Relaxed crystal structures

La5CoGa2 (Pbam), relaxed in r2SCAN:
{"group": "Pbam", "cell": {"a": 8.171, "b": 11.788, "c": 4.807}, "sites": [["La", "2a", 0, 0, 0], ["La", "4g", 0.1322, 0.3055, 0], ["La", "4h", 0.1853, 0.5761, 0.5], ["Co", "2c", 0, 0.5, 0], ["Ga", "4h", 0.078, 0.8366, 0.5]]}

MnCo3Ga12 (Amm2), relaxed in r2SCAN:
{"group": "Amm2", "cell": {"a": 6.476, "b": 8.765, "c": 8.788}, "sites": [["Mn", "2a", 0, 0, 0.345], ["Co", "2a", 0, 0, 0.6605], ["Co", "4e", 0.5, 0.3436, 0.4983], ["Ga", "4d", 0, 0.2507, 0.2501], ["Ga", "4e", 0.5, 0.2505, 0.247], ["Ga", "4c", 0.2587, 0, 0.15], ["Ga", "4c", 0.2628, 0, 0.8453], ["Ga", "8f", 0.2384, 0.1554, 0.4977]]}

MnCo3Ga4 (Im-3m), no spin, relaxed in r2SCAN:
{"group": "Im-3m", "cell": {"a": 5.712}, "sites": [["Mn", "2a", 0, 0, 0], ["Co", "6b", 0, 0.5, 0.5], ["Ga", "8c", 0.25, 0.25, 0.25]]}

MnCoGa4 (P4/mmm), relaxed in r2SCAN:
{"group": "P4/mmm", "cell": {"a": 2.734, "c": 11.689}, "sites": [["Mn", "1a", 0, 0, 0], ["Co", "1b", 0, 0, 0.5], ["Ga", "2h", 0.5, 0.5, 0.1525], ["Ga", "2h", 0.5, 0.5, 0.3687]]}

CrCoGa4 (P4/mmm), relaxed in r2SCAN:
{"group": "P4/mmm", "cell": {"a": 2.755, "c": 11.848}, "sites": [["Cr", "1a", 0, 0, 0], ["Co", "1b", 0, 0, 0.5], ["Ga", "2h", 0.5, 0.5, 0.158], ["Ga", "2h", 0.5, 0.5, 0.3708]]}

CrCo3Ga8 (P4/mmm), relaxed in r2SCAN:
{"group": "P4/mmm", "cell": {"a": 5.515, "c": 5.753}, "sites": [["Cr", "1a", 0, 0, 0], ["Co", "1c", 0.5, 0.5, 0], ["Co", "2f", 0, 0.5, 0], ["Ga", "8r", 0.2568, 0.2568, 0.281]]}

CrCo7Ga16 (P4/mmm), relaxed in r2SCAN:
{"group": "P4/mmm", "cell": {"a": 7.772, "c": 5.675}, "sites": [["Cr", "1a", 0, 0, 0], ["Co", "1c", 0.5, 0.5, 0], ["Co", "2f", 0, 0.5, 0], ["Co", "4j", 0.2476, 0.2476, 0], ["Ga", "8s", 0.2591, 0, 0.2804], ["Ga", "8t", 0.2519, 0.5, 0.2715]]}

La2MnGa10 (I4/mmm), relaxed in r2SCAN:
{"group": "I4/mmm", "cell": {"a": 4.342, "c": 26.898}, "sites": [["Mn", "2a", 0, 0, 0], ["La", "4e", 0, 0, 0.1458], ["Ga", "8g", 0, 0.5, 0.052], ["Ga", "4d", 0, 0.5, 0.25], ["Ga", "4e", 0, 0, 0.3022], ["Ga", "4e", 0, 0, 0.3932]]}

La2MnGa10 (I4/mmm), relaxed in PBEsol:
{"group": "I4/mmm", "cell": {"a": 4.275, "c": 26.875}, "sites": [["Mn", "2a", 0, 0, 0], ["La", "4e", 0, 0, 0.1454], ["Ga", "8g", 0, 0.5, 0.0507], ["Ga", "4d", 0, 0.5, 0.25], ["Ga", "4e", 0, 0, 0.303], ["Ga", "4e", 0, 0, 0.3934]]}

Cr3CoGa2 (P4/mmm), relaxed in BEEF-vdW:
{"group": "P4/mmm", "cell": {"a": 2.976, "c": 8.692}, "sites": [["Co", "1a", 0, 0, 0], ["Ga", "2h", 0.5, 0.5, 0.1602], ["Cr", "2g", 0, 0, 0.3406], ["Cr", "1d", 0.5, 0.5, 0.5]]}

Cr5CoGa2 (P4/mmm), relaxed in r2SCAN:
{"group": "P4/mmm", "cell": {"a": 2.991, "c": 11.678}, "sites": [["Co", "1a", 0, 0, 0], ["Ga", "2h", 0.5, 0.5, 0.1138], ["Cr", "2g", 0, 0, 0.25], ["Cr", "2h", 0.5, 0.5, 0.3715], ["Cr", "1b", 0, 0, 0.5]]}

Cr6CoGa3 (P4/mmm), relaxed in BEEF-vdW:
{"group": "P4/mmm", "cell": {"a": 2.976, "c": 14.612}, "sites": [["Co", "1a", 0, 0, 0], ["Ga", "2h", 0.5, 0.5, 0.0952], ["Cr", "2g", 0, 0, 0.2026], ["Cr", "2h", 0.5, 0.5, 0.2975], ["Cr", "2g", 0, 0, 0.3929], ["Ga", "1d", 0.5, 0.5, 0.5]]}

Cr2CoGa2 (I4/mmm), relaxed in BEEF-vdW:
{"group": "I4/mmm", "cell": {"a": 3.001, "c": 14.129}, "sites": [["Co", "2a", 0, 0, 0], ["Cr", "4e", 0, 0, 0.2085], ["Ga", "4e", 0, 0, 0.4026]]}

Cr5CoGa3 (I4mm), relaxed in r2SCAN:
{"group": "I4mm", "cell": {"a": 3.024, "c": 26.072}, "sites": [["Co", "2a", 0, 0, 0], ["Cr", "2a", 0, 0, 0.1112], ["Cr", "2a", 0, 0, 0.6662], ["Cr", "2a", 0, 0, 0.2221], ["Cr", "2a", 0, 0, 0.339], ["Cr", "2a", 0, 0, 0.8897], ["Ga", "2a", 0, 0, 0.551], ["Ga", "2a", 0, 0, 0.7805], ["Ga", "2a", 0, 0, 0.4497]]}

Cr5CoGa3 (I4mm), relaxed in PBEsol:
{"group": "I4mm", "cell": {"a": 2.92, "c": 25.411}, "sites": [["Co", "2a", 0, 0, 0], ["Cr", "2a", 0, 0, 0.1142], ["Cr", "2a", 0, 0, 0.6667], ["Cr", "2a", 0, 0, 0.2199], ["Cr", "2a", 0, 0, 0.3405], ["Cr", "2a", 0, 0, 0.8854], ["Ga", "2a", 0, 0, 0.5542], ["Ga", "2a", 0, 0, 0.7797], ["Ga", "2a", 0, 0, 0.4462]]}

Cr5CoGa3 (P4/nmm), relaxed in r2SCAN:
{"group": "P4/nmm", "origin": 2, "cell": {"a": 3.028, "c": 25.973}, "sites": [["Cr", "2c", 0.25, 0.25, 0.0296], ["Cr", "2c", 0.25, 0.25, 0.9169], ["Cr", "2c", 0.25, 0.25, 0.6949], ["Cr", "2c", 0.25, 0.25, 0.3563], ["Cr", "2c", 0.25, 0.25, 0.4736], ["Co", "2c", 0.25, 0.25, 0.8058], ["Ga", "2c", 0.25, 0.25, 0.1434], ["Ga", "2c", 0.25, 0.25, 0.2449], ["Ga", "2c", 0.25, 0.25, 0.585]]}
